Relaxed structures from a DFT study of F at the coincidence interface of Mo(110) with Si-terminated 3C-SiC(111)

They can include metastable forms and reference structures, such as a clean host or a free molecule. Learned potentials proposed many of the starting structures, and made any amorphous part.

A periodic cell (C40FMo69Si40), relaxed in r2SCAN with the first 32 atoms held:
150
Lattice="-2.7286 7.7175 0 -10.9142 0 0 0.1092 -0.5503 23.1472" pbc="T T T"
Si -10.949 0.038 20.033
Si -5.492 0.038 20.033
Si -10.917 6.227 20.016
Si -5.46 6.227 20.016
Si -8.182 1.572 20.094
Si -2.725 1.572 20.094
Si -10.912 3.148 20.081
Si -5.455 3.148 20.081
Si -8.202 4.701 20.083
Si -2.745 4.701 20.083
C -7.278 0.025 20.551
C -1.821 0.025 20.551
C -10.006 4.699 20.576
C -4.549 4.699 20.576
C -12.711 6.24 20.667
C -7.254 6.24 20.667
C -10.028 1.592 20.796
C -4.571 1.592 20.796
C -7.26 3.145 20.77
C -1.803 3.145 20.77
Mo -10.318 -0.107 22.623
Mo -4.861 -0.107 22.623
Mo -8.581 2.448 22.64
Mo -3.124 2.448 22.64
Mo -12.339 5.031 22.587
Mo -6.882 5.031 22.587
Mo -7.63 -0.115 22.688
Mo -2.173 -0.115 22.688
Mo -11.343 2.441 22.689
Mo -5.886 2.441 22.689
Mo -9.587 5.02 22.696
Mo -4.13 5.02 22.696
Mo -9.596 1.708 1.729
Mo -6.864 1.725 1.692
Mo -4.141 1.71 1.724
Mo -1.403 1.725 1.689
Mo -10.538 4.275 1.681
Mo -7.81 4.297 1.72
Mo -5.087 4.274 1.68
Mo -2.349 4.298 1.72
Mo -11.447 6.845 1.722
Mo -5.994 6.848 1.722
Mo -8.691 6.866 1.731
Mo -3.232 6.863 1.729
Mo -10.513 0.424 3.939
Mo -5.069 0.431 3.947
Mo -11.426 2.996 3.932
Mo -8.689 2.996 3.937
Mo -5.962 2.999 3.937
Mo -3.237 3.003 3.921
Mo -12.32 5.563 3.937
Mo -6.871 5.565 3.939
Mo -4.148 5.583 3.947
Mo -7.788 0.423 3.969
Mo -2.333 0.425 3.958
Mo -9.607 5.58 3.965
Mo -1.409 1.72 6.141
Mo -5.036 4.279 6.147
Mo -5.958 6.852 6.146
Mo -9.618 1.718 6.16
Mo -6.888 1.696 6.204
Mo -4.168 1.72 6.172
Mo -10.486 4.281 6.171
Mo -7.761 4.263 6.171
Mo -2.317 4.282 6.153
Mo -8.671 6.846 6.175
Mo -11.405 6.883 6.202
Mo -3.216 6.855 6.162
Mo -10.516 0.39 8.45
Mo -5.032 0.425 8.394
Mo -7.881 0.493 8.41
Mo -2.392 0.499 8.351
Mo -11.381 2.966 8.419
Mo -8.685 2.96 8.426
Mo -3.228 3.03 8.408
Mo -12.249 5.458 8.419
Mo -9.529 5.539 8.398
Mo -6.776 5.506 8.414
Mo -4.069 5.64 8.412
Mo -5.883 2.995 8.456
F -9.45 7.291 9.903
Mo -1.709 -0.102 10.624
Mo -10.04 1.681 10.645
Mo -4.407 1.685 10.639
Mo -1.908 3.173 10.634
Mo -7.342 3.274 10.641
Mo -10.21 4.52 10.626
Mo -4.725 4.639 10.613
Mo -7.537 6.292 10.648
Mo -12.976 6.242 10.653
Si -10.988 6.26 12.437
Si -5.544 0.102 12.513
Si -8.238 1.577 12.452
Si -5.551 3.134 12.517
Si -8.306 4.715 12.525
Si -2.832 4.686 12.542
Si -5.567 6.229 12.52
Si -10.975 0.059 12.558
Si -2.777 1.583 12.551
Si -11.019 3.131 12.567
C -7.341 0.062 13.112
C -10.066 1.602 13.136
C -4.603 1.613 13.138
C -7.361 3.152 13.12
C -10.105 4.689 13.13
C -4.64 4.681 13.142
C -1.884 0.045 13.16
C -1.9 3.139 13.162
C -12.797 6.224 13.151
C -7.364 6.255 13.151
Si -1.871 0.047 15.049
Si -7.331 0.053 15.01
Si -10.052 1.598 15.03
Si -4.599 1.603 15.035
Si -7.337 3.14 15.015
Si -10.065 4.685 15.025
Si -4.608 4.684 15.037
Si -12.778 6.223 15.033
Si -7.334 6.231 15.034
Si -1.879 3.139 15.053
C -9.136 0.058 15.631
C -3.682 0.06 15.636
C -6.415 1.598 15.633
C -0.955 1.594 15.647
C -9.143 3.143 15.638
C -11.868 4.675 15.641
C -6.417 4.678 15.63
C -9.14 6.226 15.634
C -3.676 6.221 15.643
C -3.689 3.145 15.652
Si -9.119 0.053 17.532
Si -3.666 0.054 17.537
Si -6.404 1.597 17.544
Si -11.852 4.678 17.541
Si -6.399 4.677 17.535
Si -9.127 6.22 17.539
Si -3.667 6.218 17.546
Si -0.944 1.596 17.555
Si -9.128 3.143 17.551
Si -3.674 3.143 17.56
C -10.92 0.054 18.143
C -5.467 0.056 18.14
C -10.942 6.222 18.114
C -5.486 6.221 18.113
C -8.22 1.608 18.171
C -2.763 1.607 18.174
C -10.942 3.127 18.17
C -5.489 3.127 18.169
C -8.194 4.678 18.16
C -2.735 4.676 18.165

A slab (C40FMo70Si40, net moment 1 μB), relaxed in r2SCAN with the first 32 atoms held:
151
Lattice="-2.7286 7.7175 0 -10.9142 0 0 0 0 34.14" pbc="T T F"
Si -5.492 0.038 13.994
Si -0.035 0.038 13.994
Si -10.912 3.148 14.042
Si -5.455 3.148 14.042
Si -8.202 4.701 14.045
Si -2.745 4.701 14.045
Si -10.917 6.227 13.978
Si -5.46 6.227 13.978
Si -8.182 1.572 14.055
Si -2.725 1.572 14.055
C -7.278 0.025 14.513
C -1.821 0.025 14.513
C -10.006 4.699 14.537
C -4.549 4.699 14.537
C -12.711 6.24 14.628
C -7.254 6.24 14.628
C -7.26 3.145 14.731
C -1.803 3.145 14.731
C -10.028 1.592 14.758
C -4.571 1.592 14.758
Mo -12.339 5.031 16.548
Mo -6.882 5.031 16.548
Mo -11.343 2.441 16.65
Mo -8.581 2.448 16.601
Mo -5.886 2.441 16.65
Mo -3.124 2.448 16.601
Mo -13.046 7.61 16.584
Mo -10.358 7.602 16.65
Mo -7.589 7.61 16.584
Mo -4.901 7.602 16.65
Mo -9.587 5.02 16.657
Mo -4.13 5.02 16.657
F -8.247 4.677 4.907
Si -0.053 0.046 6.501
Si -5.51 0.051 6.505
Si -8.243 1.589 6.505
Si -2.784 1.588 6.505
Si -10.97 3.136 6.503
Si -5.51 3.134 6.503
Si -8.238 4.678 6.508
Si -2.781 4.677 6.5
Si -10.962 6.224 6.502
Si -5.511 6.222 6.502
C -7.317 0.049 7.099
C -1.862 0.046 7.099
C -10.052 1.593 7.098
C -4.593 1.593 7.104
C -7.33 3.145 7.092
C -1.866 3.131 7.099
C -10.033 4.678 7.092
C -4.591 4.68 7.095
C -12.773 6.22 7.094
C -7.328 6.21 7.092
Si -7.311 0.047 8.999
Si -1.853 0.046 8.998
Si -10.044 1.594 9.001
Si -4.586 1.595 9.002
Si -7.316 3.133 8.997
Si -1.86 3.132 8.999
Si -10.041 4.678 8.997
Si -4.584 4.679 8.997
Si -12.765 6.221 8.995
Si -7.309 6.222 8.996
C -9.122 0.054 9.605
C -3.665 0.052 9.604
C -6.402 1.592 9.617
C -0.944 1.59 9.62
C -9.128 3.137 9.621
C -3.671 3.138 9.621
C -11.85 4.671 9.604
C -6.395 4.672 9.607
C -9.118 6.221 9.613
C -3.66 6.22 9.611
Si -3.655 0.049 11.497
Si -9.112 0.05 11.498
Si -6.395 1.594 11.515
Si -0.937 1.593 11.516
Si -9.121 3.14 11.52
Si -3.663 3.14 11.52
Si -11.843 4.674 11.5
Si -6.386 4.675 11.501
Si -9.115 6.217 11.507
Si -3.657 6.217 11.507
C -10.913 0.052 12.111
C -5.457 0.053 12.111
C -8.213 1.604 12.144
C -2.756 1.604 12.143
C -10.937 3.124 12.139
C -5.48 3.124 12.139
C -8.185 4.675 12.132
C -2.727 4.674 12.131
C -10.934 6.219 12.082
C -5.476 6.219 12.082
Mo -9.497 1.159 18.833
Mo -6.761 1.177 18.796
Mo -4.041 1.158 18.834
Mo -1.303 1.175 18.792
Mo -10.442 3.723 18.786
Mo -7.707 3.744 18.821
Mo -4.987 3.725 18.783
Mo -2.249 3.744 18.822
Mo -11.347 6.297 18.824
Mo -8.593 6.311 18.837
Mo -5.893 6.298 18.827
Mo -3.132 6.311 18.839
Mo -11.335 2.448 21.038
Mo -8.605 2.447 21.036
Mo -5.873 2.448 21.038
Mo -3.148 2.448 21.014
Mo -12.23 5.013 21.046
Mo -6.783 5.019 21.03
Mo -13.15 7.591 21.026
Mo -7.703 7.597 21.042
Mo -9.513 5.032 21.053
Mo -4.054 5.025 21.052
Mo -10.424 7.582 21.06
Mo -4.968 7.589 21.059
Mo -6.787 1.145 23.275
Mo -9.515 1.161 23.275
Mo -4.066 1.151 23.276
Mo -1.329 1.162 23.25
Mo -10.421 3.747 23.279
Mo -7.695 3.732 23.274
Mo -4.964 3.728 23.255
Mo -2.229 3.741 23.274
Mo -11.333 6.314 23.285
Mo -8.605 6.294 23.288
Mo -5.884 6.308 23.254
Mo -3.14 6.302 23.256
Mo -8.604 2.445 25.471
Mo -5.892 2.439 25.495
Mo -3.147 2.444 25.511
Mo -11.317 2.452 25.495
Mo -12.247 5.029 25.541
Mo -9.525 5.023 25.524
Mo -6.798 5.023 25.505
Mo -4.066 5.021 25.479
Mo -13.14 7.584 25.504
Mo -10.414 7.585 25.524
Mo -7.692 7.578 25.541
Mo -4.958 7.586 25.48
Mo -1.294 1.114 27.631
Mo -9.602 1.22 27.611
Mo -4.002 1.178 27.569
Mo -6.819 1.29 27.571
Mo -10.394 3.597 27.569
Mo -7.605 3.666 27.613
Mo -2.294 3.711 27.569
Mo -5.003 3.772 27.63
Mo -5.766 6.282 27.634
Mo -3.259 6.324 27.634

A slab (C40FMo70Si40, net moment 2 μB), relaxed in r2SCAN with the first 32 atoms held:
151
Lattice="-2.7286 7.7175 0 -10.9142 0 0 0 0 34.14" pbc="T T F"
Si -5.492 0.038 13.994
Si -0.035 0.038 13.994
Si -10.912 3.148 14.042
Si -5.455 3.148 14.042
Si -8.202 4.701 14.045
Si -2.745 4.701 14.045
Si -10.917 6.227 13.978
Si -5.46 6.227 13.978
Si -8.182 1.572 14.055
Si -2.725 1.572 14.055
C -7.278 0.025 14.513
C -1.821 0.025 14.513
C -10.006 4.699 14.537
C -4.549 4.699 14.537
C -12.711 6.24 14.628
C -7.254 6.24 14.628
C -7.26 3.145 14.731
C -1.803 3.145 14.731
C -10.028 1.592 14.758
C -4.571 1.592 14.758
Mo -12.339 5.031 16.548
Mo -6.882 5.031 16.548
Mo -11.343 2.441 16.65
Mo -8.581 2.448 16.601
Mo -5.886 2.441 16.65
Mo -3.124 2.448 16.601
Mo -13.046 7.61 16.584
Mo -10.358 7.602 16.65
Mo -7.589 7.61 16.584
Mo -4.901 7.602 16.65
Mo -9.587 5.02 16.657
Mo -4.13 5.02 16.657
Si -5.511 0.048 6.502
Si -0.054 0.048 6.502
Si -8.242 1.587 6.505
Si -2.785 1.587 6.505
Si -10.97 3.136 6.501
Si -5.512 3.136 6.501
Si -8.239 4.677 6.5
Si -2.782 4.677 6.5
Si -10.966 6.224 6.502
Si -5.509 6.224 6.502
C -7.318 0.047 7.099
C -1.861 0.047 7.099
C -10.051 1.594 7.099
C -4.594 1.594 7.099
C -7.324 3.131 7.096
C -1.867 3.131 7.096
C -10.049 4.68 7.095
C -4.592 4.68 7.095
C -12.776 6.221 7.094
C -7.319 6.221 7.094
Si -7.311 0.047 8.998
Si -1.854 0.047 8.998
Si -10.044 1.594 9.001
Si -4.587 1.594 9.001
Si -7.317 3.132 8.998
Si -1.86 3.132 8.998
Si -10.041 4.679 8.997
Si -4.584 4.679 8.997
Si -12.766 6.221 8.996
Si -7.309 6.221 8.996
C -9.122 0.054 9.605
C -3.665 0.054 9.605
C -6.401 1.59 9.619
C -0.944 1.59 9.619
C -9.128 3.137 9.62
C -3.671 3.137 9.62
C -11.853 4.671 9.606
C -6.395 4.671 9.606
C -9.118 6.221 9.611
C -3.66 6.221 9.612
Si -3.655 0.05 11.498
Si -9.112 0.05 11.498
Si -6.395 1.593 11.516
Si -0.938 1.593 11.516
Si -9.121 3.14 11.52
Si -3.664 3.14 11.52
Si -11.844 4.675 11.501
Si -6.387 4.675 11.5
Si -9.115 6.217 11.507
Si -3.658 6.217 11.507
C -10.913 0.053 12.111
C -5.456 0.053 12.111
C -8.213 1.605 12.144
C -2.756 1.604 12.143
C -10.937 3.124 12.139
C -5.48 3.124 12.139
C -8.185 4.675 12.132
C -2.728 4.674 12.132
C -10.934 6.219 12.082
C -5.477 6.219 12.082
Mo -9.498 1.158 18.834
Mo -6.762 1.176 18.795
Mo -4.041 1.158 18.833
Mo -1.303 1.175 18.793
Mo -10.442 3.723 18.785
Mo -7.707 3.745 18.82
Mo -4.988 3.724 18.781
Mo -2.249 3.743 18.82
Mo -11.348 6.297 18.823
Mo -8.593 6.311 18.837
Mo -5.894 6.299 18.824
Mo -3.133 6.309 18.839
Mo -11.335 2.449 21.039
Mo -8.604 2.448 21.036
Mo -3.148 2.45 21.016
Mo -5.872 2.452 21.037
Mo -12.229 5.016 21.046
Mo -6.781 5.019 21.03
Mo -4.05 5.033 21.046
Mo -13.147 7.596 21.028
Mo -7.703 7.598 21.041
Mo -9.514 5.033 21.052
Mo -10.423 7.584 21.062
Mo -4.967 7.59 21.058
Mo -6.789 1.144 23.273
Mo -4.059 1.149 23.269
Mo -9.516 1.161 23.279
Mo -1.327 1.164 23.251
Mo -10.419 3.747 23.282
Mo -7.7 3.737 23.266
Mo -4.969 3.725 23.26
Mo -2.231 3.743 23.273
Mo -11.338 6.313 23.282
Mo -8.603 6.296 23.284
Mo -5.881 6.309 23.255
Mo -3.143 6.302 23.259
Mo -8.583 2.442 25.492
Mo -3.141 2.449 25.505
Mo -11.321 2.457 25.492
Mo -5.862 2.463 25.451
Mo -12.239 5.036 25.543
Mo -9.525 5.025 25.515
Mo -6.801 5.028 25.501
Mo -4.054 5.033 25.482
Mo -13.131 7.598 25.521
Mo -10.391 7.605 25.518
Mo -7.707 7.597 25.54
Mo -4.958 7.59 25.495
Mo -1.276 1.118 27.642
Mo -4.081 1.192 27.562
Mo -10.402 3.602 27.573
Mo -7.606 3.668 27.578
Mo -5.005 3.739 27.607
Mo -2.296 3.686 27.569
Mo -5.757 6.283 27.63
Mo -3.269 6.322 27.645
Mo -9.61 1.223 27.652
Mo -6.799 1.226 27.662
F -8.178 0.491 29.031

A slab (C40FMo70Si40, net moment 2 μB), relaxed in r2SCAN with the first 32 atoms held:
151
Lattice="-2.7286 7.7175 0 -10.9142 0 0 0 0 34.14" pbc="T T F"
Si -5.492 0.038 13.994
Si -0.035 0.038 13.994
Si -10.912 3.148 14.042
Si -5.455 3.148 14.042
Si -8.202 4.701 14.045
Si -2.745 4.701 14.045
Si -10.917 6.227 13.978
Si -5.46 6.227 13.978
Si -8.182 1.572 14.055
Si -2.725 1.572 14.055
C -7.278 0.025 14.513
C -1.821 0.025 14.513
C -10.006 4.699 14.537
C -4.549 4.699 14.537
C -12.711 6.24 14.628
C -7.254 6.24 14.628
C -7.26 3.145 14.731
C -1.803 3.145 14.731
C -10.028 1.592 14.758
C -4.571 1.592 14.758
Mo -12.339 5.031 16.548
Mo -6.882 5.031 16.548
Mo -11.343 2.441 16.65
Mo -8.581 2.448 16.601
Mo -5.886 2.441 16.65
Mo -3.124 2.448 16.601
Mo -13.046 7.61 16.584
Mo -10.358 7.602 16.65
Mo -7.589 7.61 16.584
Mo -4.901 7.602 16.65
Mo -9.587 5.02 16.657
Mo -4.13 5.02 16.657
Si -5.511 0.049 6.502
Si -0.054 0.049 6.502
Si -8.242 1.587 6.504
Si -2.785 1.587 6.504
Si -10.969 3.136 6.501
Si -5.512 3.136 6.501
Si -8.239 4.677 6.5
Si -2.781 4.677 6.5
Si -10.966 6.224 6.502
Si -5.509 6.224 6.501
C -7.318 0.047 7.098
C -1.861 0.047 7.098
C -10.051 1.594 7.099
C -4.594 1.594 7.099
C -7.324 3.131 7.096
C -1.866 3.131 7.096
C -10.049 4.68 7.095
C -4.592 4.68 7.095
C -12.775 6.221 7.094
C -7.318 6.221 7.094
Si -7.311 0.047 8.998
Si -1.854 0.047 8.998
Si -10.044 1.594 9.001
Si -4.587 1.594 9.001
Si -7.317 3.132 8.998
Si -1.86 3.132 8.998
Si -10.041 4.679 8.997
Si -4.584 4.679 8.997
Si -12.766 6.221 8.996
Si -7.309 6.221 8.996
C -9.122 0.054 9.605
C -3.665 0.054 9.605
C -6.401 1.59 9.619
C -0.944 1.59 9.619
C -9.128 3.137 9.62
C -3.671 3.137 9.62
C -11.852 4.671 9.606
C -6.395 4.671 9.606
C -9.117 6.221 9.611
C -3.66 6.221 9.611
Si -3.655 0.05 11.497
Si -9.112 0.05 11.498
Si -6.394 1.593 11.516
Si -0.937 1.593 11.516
Si -9.121 3.14 11.52
Si -3.664 3.14 11.52
Si -11.844 4.675 11.5
Si -6.387 4.675 11.5
Si -9.115 6.217 11.507
Si -3.658 6.217 11.507
C -10.913 0.053 12.111
C -5.456 0.053 12.111
C -8.213 1.605 12.143
C -2.756 1.604 12.143
C -10.937 3.124 12.139
C -5.48 3.124 12.139
C -8.185 4.675 12.132
C -2.728 4.674 12.132
C -10.934 6.219 12.082
C -5.477 6.219 12.082
Mo -9.497 1.159 18.833
Mo -6.763 1.177 18.796
Mo -4.043 1.157 18.834
Mo -1.303 1.175 18.793
Mo -10.442 3.723 18.785
Mo -7.707 3.744 18.821
Mo -4.988 3.725 18.782
Mo -2.251 3.743 18.821
Mo -11.348 6.296 18.825
Mo -8.593 6.311 18.837
Mo -5.893 6.298 18.826
Mo -3.133 6.312 18.839
Mo -11.336 2.449 21.039
Mo -8.606 2.447 21.037
Mo -5.873 2.447 21.038
Mo -3.15 2.449 21.015
Mo -12.232 5.016 21.041
Mo -6.784 5.019 21.031
Mo -13.151 7.591 21.027
Mo -7.705 7.598 21.043
Mo -9.514 5.033 21.053
Mo -4.054 5.025 21.052
Mo -10.423 7.584 21.062
Mo -4.971 7.589 21.06
Mo -1.328 1.16 23.248
Mo -6.788 1.141 23.283
Mo -4.069 1.149 23.279
Mo -9.518 1.159 23.274
Mo -10.425 3.748 23.277
Mo -7.695 3.731 23.271
Mo -4.972 3.727 23.253
Mo -2.236 3.736 23.278
Mo -11.338 6.313 23.286
Mo -8.608 6.293 23.284
Mo -5.884 6.308 23.256
Mo -3.143 6.3 23.257
Mo -8.608 2.448 25.466
Mo -5.884 2.435 25.507
Mo -3.133 2.446 25.495
Mo -11.32 2.453 25.492
Mo -12.246 5.031 25.541
Mo -9.526 5.027 25.519
Mo -6.803 5.022 25.496
Mo -4.065 5.021 25.477
Mo -13.139 7.585 25.509
Mo -10.407 7.595 25.533
Mo -7.678 7.591 25.546
Mo -4.966 7.594 25.489
Mo -1.357 1.128 27.631
Mo -9.555 1.228 27.584
Mo -6.847 1.298 27.645
Mo -10.408 3.591 27.562
Mo -7.614 3.678 27.609
Mo -2.301 3.673 27.562
Mo -5.003 3.772 27.603
Mo -5.736 6.241 27.648
Mo -3.251 6.314 27.623
Mo -3.998 1.11 27.654
F -5.513 0.594 29.066

A slab (C40FMo70Si40, net moment 8.8 μB), relaxed in r2SCAN with the first 32 atoms held:
151
Lattice="-2.7286 7.7175 0 -10.9142 0 0 0 0 34.14" pbc="T T F"
Si -5.492 0.038 13.994
Si -0.035 0.038 13.994
Si -10.912 3.148 14.042
Si -5.455 3.148 14.042
Si -8.202 4.701 14.045
Si -2.745 4.701 14.045
Si -10.917 6.227 13.978
Si -5.46 6.227 13.978
Si -8.182 1.572 14.055
Si -2.725 1.572 14.055
C -7.278 0.025 14.513
C -1.821 0.025 14.513
C -10.006 4.699 14.537
C -4.549 4.699 14.537
C -12.711 6.24 14.628
C -7.254 6.24 14.628
C -7.26 3.145 14.731
C -1.803 3.145 14.731
C -10.028 1.592 14.758
C -4.571 1.592 14.758
Mo -12.339 5.031 16.548
Mo -6.882 5.031 16.548
Mo -11.343 2.441 16.65
Mo -8.581 2.448 16.601
Mo -5.886 2.441 16.65
Mo -3.124 2.448 16.601
Mo -13.046 7.61 16.584
Mo -10.358 7.602 16.65
Mo -7.589 7.61 16.584
Mo -4.901 7.602 16.65
Mo -9.587 5.02 16.657
Mo -4.13 5.02 16.657
F -8.247 4.677 4.906
Si -5.51 0.05 6.5
Si -0.053 0.047 6.5
Si -8.243 1.59 6.501
Si -2.783 1.591 6.501
Si -10.969 3.134 6.499
Si -5.511 3.135 6.499
Si -8.238 4.678 6.506
Si -2.78 4.677 6.499
Si -10.965 6.223 6.497
Si -5.507 6.22 6.497
C -7.32 0.049 7.098
C -1.864 0.046 7.098
C -10.053 1.592 7.101
C -4.594 1.592 7.102
C -7.331 3.145 7.091
C -1.865 3.133 7.1
C -10.033 4.678 7.09
C -4.59 4.677 7.098
C -12.775 6.221 7.097
C -7.326 6.209 7.089
Si -7.312 0.047 8.998
Si -1.854 0.047 8.998
Si -10.045 1.593 9.002
Si -4.587 1.594 9.002
Si -7.317 3.133 8.997
Si -1.86 3.133 9.001
Si -10.041 4.678 8.996
Si -4.584 4.678 8.999
Si -12.766 6.221 8.998
Si -7.309 6.221 8.994
C -9.122 0.053 9.606
C -3.666 0.052 9.603
C -6.402 1.592 9.616
C -0.945 1.59 9.619
C -9.128 3.137 9.62
C -3.671 3.136 9.621
C -11.85 4.672 9.604
C -6.395 4.672 9.606
C -9.118 6.221 9.611
C -3.661 6.22 9.611
Si -9.111 0.05 11.499
Si -3.655 0.049 11.497
Si -6.395 1.594 11.515
Si -0.938 1.593 11.516
Si -9.121 3.14 11.52
Si -3.663 3.139 11.521
Si -11.843 4.675 11.5
Si -6.387 4.675 11.501
Si -9.115 6.217 11.507
Si -3.657 6.217 11.508
C -10.913 0.052 12.111
C -5.457 0.053 12.109
C -8.213 1.605 12.143
C -2.756 1.604 12.142
C -10.937 3.124 12.138
C -5.48 3.124 12.138
C -8.185 4.675 12.131
C -2.727 4.674 12.13
C -10.933 6.219 12.081
C -5.477 6.219 12.081
Mo -9.496 1.162 18.833
Mo -6.76 1.18 18.796
Mo -4.04 1.161 18.834
Mo -1.302 1.178 18.792
Mo -10.441 3.726 18.786
Mo -7.706 3.747 18.821
Mo -4.986 3.728 18.782
Mo -2.248 3.747 18.822
Mo -11.345 6.3 18.824
Mo -8.591 6.314 18.837
Mo -5.892 6.301 18.827
Mo -3.131 6.314 18.839
Mo -11.333 2.454 21.038
Mo -8.603 2.453 21.036
Mo -5.871 2.454 21.038
Mo -3.146 2.454 21.014
Mo -12.228 5.019 21.046
Mo -6.781 5.025 21.03
Mo -13.148 7.596 21.026
Mo -7.701 7.603 21.042
Mo -9.511 5.038 21.053
Mo -4.052 5.031 21.052
Mo -10.422 7.588 21.06
Mo -4.966 7.595 21.059
Mo -9.512 1.169 23.275
Mo -6.784 1.153 23.275
Mo -4.063 1.16 23.276
Mo -1.326 1.171 23.25
Mo -7.692 3.74 23.274
Mo -4.961 3.737 23.255
Mo -2.227 3.75 23.274
Mo -10.418 3.756 23.279
Mo -11.33 6.323 23.285
Mo -8.602 6.303 23.288
Mo -5.881 6.316 23.255
Mo -3.137 6.31 23.256
Mo -5.889 2.45 25.495
Mo -11.314 2.462 25.495
Mo -8.6 2.455 25.471
Mo -3.143 2.455 25.511
Mo -12.243 5.04 25.541
Mo -9.521 5.033 25.523
Mo -6.794 5.033 25.505
Mo -4.062 5.032 25.479
Mo -13.137 7.595 25.504
Mo -10.41 7.595 25.524
Mo -7.689 7.589 25.541
Mo -4.955 7.596 25.48
Mo -1.29 1.126 27.631
Mo -9.598 1.233 27.612
Mo -3.998 1.19 27.569
Mo -6.815 1.302 27.572
Mo -10.39 3.609 27.569
Mo -7.601 3.678 27.613
Mo -2.289 3.723 27.569
Mo -4.999 3.784 27.63
Mo -5.762 6.294 27.634
Mo -3.254 6.336 27.634

A slab (C40FMo70Si40, net moment 9.8 μB), relaxed in r2SCAN with the first 32 atoms held:
151
Lattice="-2.7286 7.7175 0 -10.9142 0 0 0 0 34.14" pbc="T T F"
Si -5.492 0.038 13.994
Si -0.035 0.038 13.994
Si -10.912 3.148 14.042
Si -5.455 3.148 14.042
Si -8.202 4.701 14.045
Si -2.745 4.701 14.045
Si -10.917 6.227 13.978
Si -5.46 6.227 13.978
Si -8.182 1.572 14.055
Si -2.725 1.572 14.055
C -7.278 0.025 14.513
C -1.821 0.025 14.513
C -10.006 4.699 14.537
C -4.549 4.699 14.537
C -12.711 6.24 14.628
C -7.254 6.24 14.628
C -7.26 3.145 14.731
C -1.803 3.145 14.731
C -10.028 1.592 14.758
C -4.571 1.592 14.758
Mo -12.339 5.031 16.548
Mo -6.882 5.031 16.548
Mo -11.343 2.441 16.65
Mo -8.581 2.448 16.601
Mo -5.886 2.441 16.65
Mo -3.124 2.448 16.601
Mo -13.046 7.61 16.584
Mo -10.358 7.602 16.65
Mo -7.589 7.61 16.584
Mo -4.901 7.602 16.65
Mo -9.587 5.02 16.657
Mo -4.13 5.02 16.657
Si -5.509 0.048 6.498
Si -0.052 0.048 6.498
Si -8.241 1.59 6.499
Si -2.784 1.59 6.499
Si -10.969 3.135 6.499
Si -5.512 3.135 6.499
Si -8.239 4.678 6.498
Si -2.781 4.678 6.498
Si -10.966 6.221 6.497
Si -5.508 6.221 6.497
C -7.32 0.047 7.096
C -1.863 0.047 7.096
C -10.052 1.593 7.099
C -4.595 1.593 7.099
C -7.324 3.133 7.098
C -1.866 3.133 7.098
C -10.049 4.678 7.096
C -4.592 4.678 7.096
C -12.776 6.222 7.095
C -7.319 6.222 7.095
Si -7.312 0.047 8.998
Si -1.855 0.047 8.998
Si -10.045 1.594 9.001
Si -4.588 1.594 9.001
Si -7.317 3.133 8.999
Si -1.86 3.133 9
Si -10.041 4.678 8.998
Si -4.584 4.678 8.998
Si -12.767 6.221 8.997
Si -7.31 6.221 8.997
C -9.122 0.054 9.605
C -3.665 0.053 9.605
C -6.402 1.59 9.618
C -0.944 1.59 9.618
C -9.128 3.137 9.62
C -3.671 3.137 9.62
C -11.853 4.672 9.606
C -6.396 4.672 9.606
C -9.118 6.221 9.61
C -3.661 6.221 9.61
Si -3.655 0.05 11.498
Si -9.112 0.05 11.498
Si -6.395 1.593 11.516
Si -0.938 1.593 11.516
Si -9.121 3.14 11.52
Si -3.664 3.14 11.52
Si -11.844 4.675 11.501
Si -6.387 4.675 11.501
Si -9.115 6.217 11.507
Si -3.658 6.217 11.507
C -10.914 0.053 12.11
C -5.456 0.052 12.11
C -8.213 1.604 12.143
C -2.756 1.604 12.143
C -10.937 3.124 12.138
C -5.48 3.124 12.138
C -8.185 4.675 12.131
C -2.728 4.674 12.131
C -10.934 6.219 12.081
C -5.477 6.219 12.081
Mo -9.498 1.159 18.834
Mo -6.762 1.177 18.795
Mo -4.041 1.159 18.833
Mo -1.303 1.176 18.793
Mo -10.442 3.724 18.785
Mo -7.707 3.746 18.82
Mo -4.987 3.725 18.781
Mo -2.249 3.744 18.82
Mo -11.348 6.298 18.823
Mo -8.593 6.312 18.837
Mo -5.894 6.3 18.824
Mo -3.133 6.31 18.839
Mo -8.604 2.45 21.036
Mo -11.335 2.451 21.039
Mo -5.872 2.454 21.037
Mo -3.148 2.451 21.016
Mo -12.229 5.018 21.046
Mo -6.781 5.02 21.03
Mo -4.05 5.034 21.046
Mo -13.147 7.597 21.028
Mo -7.703 7.6 21.041
Mo -9.514 5.035 21.053
Mo -10.423 7.586 21.062
Mo -4.966 7.591 21.058
Mo -6.788 1.146 23.273
Mo -9.515 1.164 23.279
Mo -4.059 1.152 23.269
Mo -1.326 1.166 23.251
Mo -10.419 3.749 23.282
Mo -7.699 3.739 23.266
Mo -4.969 3.727 23.26
Mo -2.23 3.746 23.273
Mo -11.338 6.316 23.282
Mo -8.602 6.299 23.284
Mo -5.881 6.311 23.255
Mo -3.143 6.304 23.259
Mo -8.582 2.445 25.492
Mo -11.321 2.46 25.492
Mo -5.862 2.466 25.451
Mo -3.14 2.452 25.505
Mo -12.238 5.039 25.543
Mo -9.525 5.028 25.515
Mo -6.801 5.031 25.501
Mo -4.053 5.036 25.482
Mo -13.131 7.6 25.521
Mo -10.391 7.608 25.518
Mo -7.706 7.6 25.54
Mo -4.957 7.593 25.495
Mo -1.276 1.122 27.642
Mo -4.08 1.195 27.563
Mo -10.4 3.606 27.573
Mo -7.605 3.672 27.578
Mo -5.005 3.742 27.607
Mo -2.296 3.69 27.569
Mo -5.756 6.286 27.631
Mo -3.269 6.325 27.645
Mo -9.609 1.226 27.652
Mo -6.799 1.229 27.662
F -8.178 0.493 29.031
